Relaxed structures from a DFT study of Ge on Zn's site in ZnO (P63mc)

They can include metastable forms and reference structures, such as a clean host or a free molecule. Learned potentials proposed many of the starting structures, and made any amorphous part.

A periodic cell (GeO70Zn69, charge +2), relaxed in HSE06:
140
Lattice="0 11.2562 -5.221 8.1234 -8.4421 -5.221 -8.1234 -8.4421 -5.221" pbc="T T T"
O 0.008 -9.372 -13.696
O 0.003 -3.763 -13.695
Zn -3.236 -1.88 -13.069
Zn -0.058 -7.537 -13.041
Zn -1.634 -4.683 -13.042
Zn 1.625 -4.622 -13.037
Zn 0.002 -1.867 -13.049
Zn 3.247 -1.867 -13.049
O 0.018 -13.153 -11.083
O -1.611 -10.316 -11.072
O 1.624 -10.317 -11.075
O -3.237 -7.501 -11.064
O 0.017 -7.494 -11.097
O 3.233 -7.494 -11.097
O -1.619 -4.683 -11.07
O 1.625 -4.704 -11.094
O -3.256 -1.851 -11.077
O 0.002 -1.882 -11.07
O 3.247 -1.882 -11.07
O -1.648 0.93 -11.075
O 1.625 0.928 -11.07
O 4.897 0.93 -11.075
O -5.04 1.035 -11.015
Zn -1.616 -12.192 -10.456
Zn -3.243 -3.746 -10.451
Ge -6.499 1.877 -10.452
Zn -0.062 -14.978 -10.432
Zn 1.624 -12.186 -10.441
Zn 0.007 -9.375 -10.44
Zn -1.616 -6.557 -10.443
Zn 1.625 -6.562 -10.419
Zn 0.004 -3.752 -10.432
Zn 3.245 -3.752 -10.432
Zn -4.878 -1.007 -10.434
Zn -1.612 -0.946 -10.436
Zn 1.624 -0.943 -10.431
Zn 4.862 -0.945 -10.436
Zn -3.189 1.913 -10.43
Zn 0.004 1.865 -10.447
Zn 3.245 1.866 -10.447
Zn 6.438 1.914 -10.43
O -6.499 1.877 -8.67
O -1.616 -12.199 -8.47
O 1.624 -12.2 -8.463
O 0.002 -9.378 -8.462
O 3.247 -9.378 -8.462
O -1.617 -6.564 -8.464
O 1.624 -6.563 -8.453
O 4.866 -6.563 -8.464
O 0.004 -3.751 -8.453
O 3.245 -3.751 -8.454
O -6.499 -3.745 -8.475
O -3.251 -3.747 -8.466
O 6.5 -3.747 -8.466
O -4.882 -0.93 -8.475
O -1.629 -0.936 -8.454
O 4.878 -0.936 -8.454
O -3.259 1.88 -8.471
O -0.005 1.873 -8.461
O 3.254 1.873 -8.461
O 6.508 1.88 -8.471
O -4.878 4.68 -8.474
O -1.631 4.689 -8.466
O 1.625 4.684 -8.46
O 4.88 4.689 -8.466
O -3.249 -9.384 -8.444
O -4.877 -6.569 -8.447
O 1.625 -0.937 -8.443
Zn -4.869 -10.32 -7.93
Zn -3.234 -7.497 -7.854
Zn -4.874 -4.679 -7.852
Zn 1.625 6.551 -7.858
Zn -1.61 -10.327 -7.846
Zn 1.624 -10.321 -7.834
Zn 4.859 -10.327 -7.846
Zn 0.003 -7.505 -7.828
Zn 3.246 -7.505 -7.828
Zn -1.623 -4.686 -7.838
Zn 1.625 -4.688 -7.819
Zn 4.872 -4.686 -7.838
Zn -6.499 -1.887 -7.826
Zn -3.243 -1.882 -7.832
Zn -0.001 -1.877 -7.827
Zn 3.25 -1.877 -7.827
Zn 6.492 -1.882 -7.832
Zn -4.816 0.905 -7.82
Zn -1.614 0.935 -7.827
Zn 1.625 0.942 -7.833
Zn 4.863 0.935 -7.827
Zn -0.002 3.749 -7.842
Zn 3.251 3.749 -7.842
Zn -3.24 3.759 -7.821
Zn -1.639 6.562 -7.848
O -3.256 -7.509 -5.861
O 6.505 -7.509 -5.861
O -4.893 -4.711 -5.862
O 4.884 -4.69 -5.85
O -3.263 -1.874 -5.851
O -0.009 3.759 -5.852
O 3.257 3.759 -5.852
O -1.618 6.592 -5.856
O 1.624 6.575 -5.864
O -6.499 -7.696 -5.796
O -0.004 -7.516 -5.846
O 3.254 -7.515 -5.846
O -1.635 -4.69 -5.85
O 1.625 -4.696 -5.832
O -0.008 -1.877 -5.831
O 3.257 -1.877 -5.831
O -1.637 0.941 -5.843
O 1.624 0.948 -5.835
O -3.256 3.759 -5.85
O 0.166 9.477 -5.794
Zn 1.624 -0.936 -5.262
Zn -1.61 -6.56 -5.23
Zn 1.625 -6.58 -5.226
Zn 4.859 -6.56 -5.23
Zn -4.812 -6.536 -5.211
Zn -3.259 -3.75 -5.235
Zn -0.006 -3.762 -5.231
Zn 3.254 -3.762 -5.231
Zn -4.882 -0.933 -5.219
Zn -1.64 -0.937 -5.23
Zn 4.888 -0.937 -5.229
Zn -3.259 1.885 -5.222
Zn -0.011 1.884 -5.235
Zn 3.26 1.884 -5.234
Zn -1.631 4.696 -5.23
Zn 1.624 4.674 -5.241
Zn 0.004 7.436 -5.212
O -3.258 -3.757 -3.25
O -0.003 -3.748 -3.222
O 3.252 -3.748 -3.222
O -1.625 -0.941 -3.223
O 1.624 -0.938 -3.233
O 0.002 1.874 -3.227
Zn -0.006 -1.878 -2.709
Zn 1.624 0.944 -2.711
Zn -1.641 0.946 -2.633
Zn 0 3.764 -2.632

A periodic cell (GeO70Zn69, charge +2), relaxed in DD-r2SCAN (23.1% exact exchange):
140
Lattice="0 11.1744 -5.1763 8.0644 -8.3808 -5.1763 -8.0644 -8.3808 -5.1763" pbc="T T T"
O 0.008 -9.3 -13.582
O 0.006 -3.738 -13.581
Zn -3.209 -1.868 -12.96
Zn -0.052 -7.479 -12.928
Zn -1.62 -4.65 -12.934
Zn 1.612 -4.595 -12.924
Zn 0.004 -1.858 -12.94
Zn 3.221 -1.858 -12.94
O 0.02 -13.056 -10.991
O -1.598 -10.239 -10.977
O 1.612 -10.239 -10.983
O -3.212 -7.446 -10.967
O 0.018 -7.438 -10.999
O 3.207 -7.438 -10.999
O 1.612 -4.672 -10.996
O -1.605 -4.649 -10.976
O 0.004 -1.871 -10.975
O 3.221 -1.871 -10.975
O -3.23 -1.836 -10.983
O -1.635 0.921 -10.98
O 1.612 0.919 -10.973
O 4.86 0.921 -10.981
O -5.002 1.027 -10.922
Zn -1.601 -12.103 -10.37
Zn 1.612 -12.093 -10.355
Zn 0.008 -9.305 -10.351
Zn -1.603 -6.508 -10.354
Zn -3.218 -3.717 -10.364
Zn -4.84 -0.994 -10.351
Zn 0.003 1.849 -10.357
Zn 3.222 1.849 -10.357
Ge -6.452 1.864 -10.365
Zn -0.056 -14.869 -10.349
Zn 1.612 -6.514 -10.323
Zn 0.005 -3.725 -10.34
Zn 3.22 -3.725 -10.34
Zn -1.597 -0.941 -10.347
Zn 1.612 -0.937 -10.34
Zn 4.822 -0.94 -10.347
Zn -3.168 1.895 -10.346
Zn 6.393 1.895 -10.346
O -6.452 1.864 -8.595
O -1.602 -12.112 -8.4
O 1.612 -12.112 -8.392
O -3.223 -9.316 -8.369
O 0.003 -9.309 -8.388
O 3.221 -9.309 -8.388
O -4.84 -6.519 -8.374
O -1.604 -6.514 -8.389
O 1.612 -6.514 -8.373
O 4.828 -6.514 -8.389
O -6.452 -3.716 -8.406
O -3.226 -3.718 -8.394
O 0.004 -3.722 -8.377
O 3.22 -3.722 -8.377
O 6.451 -3.718 -8.394
O -4.848 -0.919 -8.405
O -1.617 -0.929 -8.38
O 1.612 -0.931 -8.368
O 4.842 -0.929 -8.38
O -3.239 1.865 -8.4
O -0.006 1.858 -8.386
O 3.231 1.858 -8.386
O 6.463 1.865 -8.4
O -4.845 4.643 -8.405
O 1.612 4.647 -8.386
O -1.621 4.653 -8.394
O 4.845 4.653 -8.393
Zn -4.831 -10.246 -7.86
Zn -1.596 -10.254 -7.781
Zn 4.821 -10.254 -7.781
Zn 1.612 -10.248 -7.767
Zn 0.003 -7.451 -7.759
Zn 3.222 -7.451 -7.759
Zn -3.209 -7.441 -7.789
Zn -1.612 -4.65 -7.771
Zn 4.837 -4.65 -7.771
Zn -4.839 -4.642 -7.79
Zn -6.452 -1.871 -7.764
Zn -3.222 -1.865 -7.768
Zn -0.002 -1.862 -7.756
Zn 3.227 -1.862 -7.756
Zn 6.447 -1.865 -7.768
Zn -4.788 0.902 -7.752
Zn -1.607 0.929 -7.761
Zn 1.612 0.936 -7.764
Zn 4.832 0.929 -7.761
Zn -3.22 3.731 -7.758
Zn -0.004 3.721 -7.777
Zn 3.229 3.721 -7.777
Zn -1.63 6.513 -7.784
Zn 1.612 6.502 -7.794
Zn 1.612 -4.653 -7.747
O -3.236 -7.457 -5.811
O -0.006 -7.463 -5.792
O 3.231 -7.463 -5.792
O 6.461 -7.456 -5.812
O -4.86 -4.675 -5.814
O -1.625 -4.657 -5.798
O 1.613 -4.662 -5.775
O 4.85 -4.657 -5.798
O -3.242 -1.858 -5.801
O -0.009 -1.863 -5.775
O 3.234 -1.863 -5.775
O -1.627 0.935 -5.791
O 1.612 0.941 -5.78
O -3.234 3.732 -5.8
O -0.01 3.733 -5.802
O 3.235 3.733 -5.802
O -1.61 6.545 -5.807
O 1.612 6.531 -5.815
O -6.452 -7.638 -5.749
O 0.163 9.408 -5.746
Zn -4.783 -6.488 -5.173
Zn -1.603 -6.515 -5.187
Zn 1.612 -6.535 -5.182
Zn 4.828 -6.515 -5.187
Zn -3.238 -3.723 -5.194
Zn -0.008 -3.735 -5.184
Zn 3.233 -3.735 -5.184
Zn -4.847 -0.924 -5.175
Zn -1.63 -0.929 -5.184
Zn 1.612 -0.929 -5.211
Zn 4.855 -0.929 -5.184
Zn -3.237 1.873 -5.178
Zn -0.012 1.872 -5.191
Zn 3.237 1.872 -5.19
Zn 1.612 4.644 -5.202
Zn -1.622 4.664 -5.188
Zn 0 7.387 -5.175
O -3.238 -3.731 -3.223
O -0.005 -3.722 -3.192
O 3.23 -3.722 -3.191
O -1.616 -0.935 -3.193
O 1.612 -0.931 -3.198
O 0 1.861 -3.198
Zn -0.009 -1.865 -2.683
Zn 1.612 0.941 -2.686
Zn -1.631 0.939 -2.613
Zn 0 3.739 -2.614

A periodic cell (GeO70Zn69, charge +2), relaxed in r2SCAN:
140
Lattice="0 11.2083 -5.2113 8.0889 -8.4062 -5.2113 -8.0889 -8.4062 -5.2113" pbc="T T T"
O 0.008 -9.33 -13.675
O 0.004 -3.749 -13.674
Zn -0.054 -7.502 -13.013
Zn -1.626 -4.664 -13.018
Zn 1.617 -4.608 -13.008
Zn -3.219 -1.874 -13.045
Zn 0.003 -1.864 -13.024
Zn 3.231 -1.863 -13.024
O 0.02 -13.094 -11.069
O -1.603 -10.271 -11.054
O 1.617 -10.27 -11.059
O 0.017 -7.46 -11.076
O 3.218 -7.461 -11.075
O -1.611 -4.663 -11.053
O 1.617 -4.685 -11.072
O 0.004 -1.877 -11.052
O 3.231 -1.876 -11.052
O -3.238 -1.843 -11.061
O -1.639 0.922 -11.059
O 1.617 0.922 -11.051
O 4.873 0.923 -11.059
O -3.223 -7.469 -11.044
O -5.009 1.025 -11.001
Zn -0.058 -14.912 -10.416
Zn -1.607 -12.14 -10.437
Zn 1.617 -12.13 -10.421
Zn 0.007 -9.333 -10.419
Zn -1.608 -6.528 -10.422
Zn 1.617 -6.534 -10.392
Zn -3.228 -3.728 -10.431
Zn 0.005 -3.737 -10.408
Zn 3.23 -3.736 -10.408
Zn -4.854 -0.999 -10.417
Zn -1.602 -0.944 -10.413
Zn 1.617 -0.94 -10.407
Zn 4.837 -0.943 -10.413
Ge -6.471 1.869 -10.434
Zn -3.176 1.9 -10.412
Zn 0.003 1.855 -10.424
Zn 3.231 1.855 -10.424
Zn 6.41 1.9 -10.412
O -6.471 1.869 -8.647
O -1.607 -12.149 -8.46
O 1.617 -12.148 -8.451
O -6.472 -3.727 -8.466
O -3.236 -3.729 -8.454
O 6.47 -3.729 -8.454
O -4.862 -0.923 -8.463
O -3.247 1.872 -8.458
O 6.481 1.872 -8.458
O -4.858 4.658 -8.463
O -1.625 4.667 -8.454
O 4.859 4.667 -8.454
O -3.232 -9.344 -8.429
O 0.004 -9.337 -8.449
O 3.231 -9.337 -8.449
O -4.854 -6.538 -8.434
O -1.608 -6.533 -8.45
O 1.617 -6.534 -8.434
O 4.843 -6.533 -8.45
O 0.005 -3.733 -8.438
O 3.23 -3.733 -8.438
O -1.621 -0.931 -8.439
O 1.618 -0.933 -8.428
O 4.856 -0.931 -8.44
O -0.005 1.863 -8.446
O 3.24 1.863 -8.447
O 1.617 4.661 -8.447
Zn -4.844 -10.277 -7.908
Zn -1.6 -10.285 -7.83
Zn 1.617 -10.278 -7.817
Zn 4.835 -10.285 -7.831
Zn -3.218 -7.464 -7.839
Zn 0.003 -7.473 -7.81
Zn 3.232 -7.473 -7.81
Zn -4.854 -4.655 -7.84
Zn -1.616 -4.664 -7.821
Zn 1.617 -4.667 -7.798
Zn 4.851 -4.664 -7.821
Zn -6.472 -1.877 -7.813
Zn -3.232 -1.87 -7.816
Zn -0.001 -1.867 -7.806
Zn 3.236 -1.867 -7.806
Zn 6.466 -1.87 -7.817
Zn -4.801 0.905 -7.801
Zn -1.611 0.932 -7.809
Zn 1.617 0.939 -7.813
Zn 4.845 0.932 -7.809
Zn -3.229 3.743 -7.807
Zn -0.004 3.732 -7.826
Zn 3.238 3.732 -7.826
Zn -1.636 6.532 -7.834
Zn 1.617 6.521 -7.844
O -3.245 -7.479 -5.855
O 6.479 -7.479 -5.855
O -4.875 -4.688 -5.857
O -1.616 6.564 -5.851
O 1.617 6.551 -5.858
O -6.472 -7.651 -5.793
O -0.006 -7.486 -5.836
O 3.24 -7.486 -5.836
O -1.63 -4.671 -5.841
O 1.617 -4.676 -5.819
O 4.864 -4.671 -5.841
O -3.251 -1.865 -5.842
O -0.008 -1.869 -5.818
O 3.243 -1.869 -5.818
O -1.631 0.937 -5.833
O 1.617 0.944 -5.824
O -3.243 3.744 -5.842
O -0.01 3.744 -5.845
O 3.244 3.744 -5.845
O 0.154 9.432 -5.79
Zn 1.617 -6.555 -5.215
Zn -4.797 -6.506 -5.204
Zn -1.607 -6.535 -5.22
Zn 4.842 -6.534 -5.22
Zn -3.248 -3.735 -5.226
Zn -0.007 -3.747 -5.217
Zn 3.242 -3.747 -5.217
Zn -4.862 -0.927 -5.208
Zn -1.634 -0.933 -5.216
Zn 1.617 -0.932 -5.242
Zn 4.868 -0.933 -5.216
Zn -3.246 1.878 -5.21
Zn -0.012 1.877 -5.222
Zn 3.246 1.877 -5.222
Zn -1.626 4.678 -5.22
Zn 1.617 4.658 -5.234
Zn 0 7.407 -5.206
O -3.248 -3.743 -3.249
O -0.005 -3.734 -3.217
O 3.24 -3.734 -3.217
O -1.622 -0.937 -3.218
O 1.617 -0.934 -3.222
O -0.001 1.868 -3.223
Zn -0.01 -1.871 -2.697
Zn 1.617 0.945 -2.699
Zn -1.636 0.943 -2.628
Zn 0 3.751 -2.629
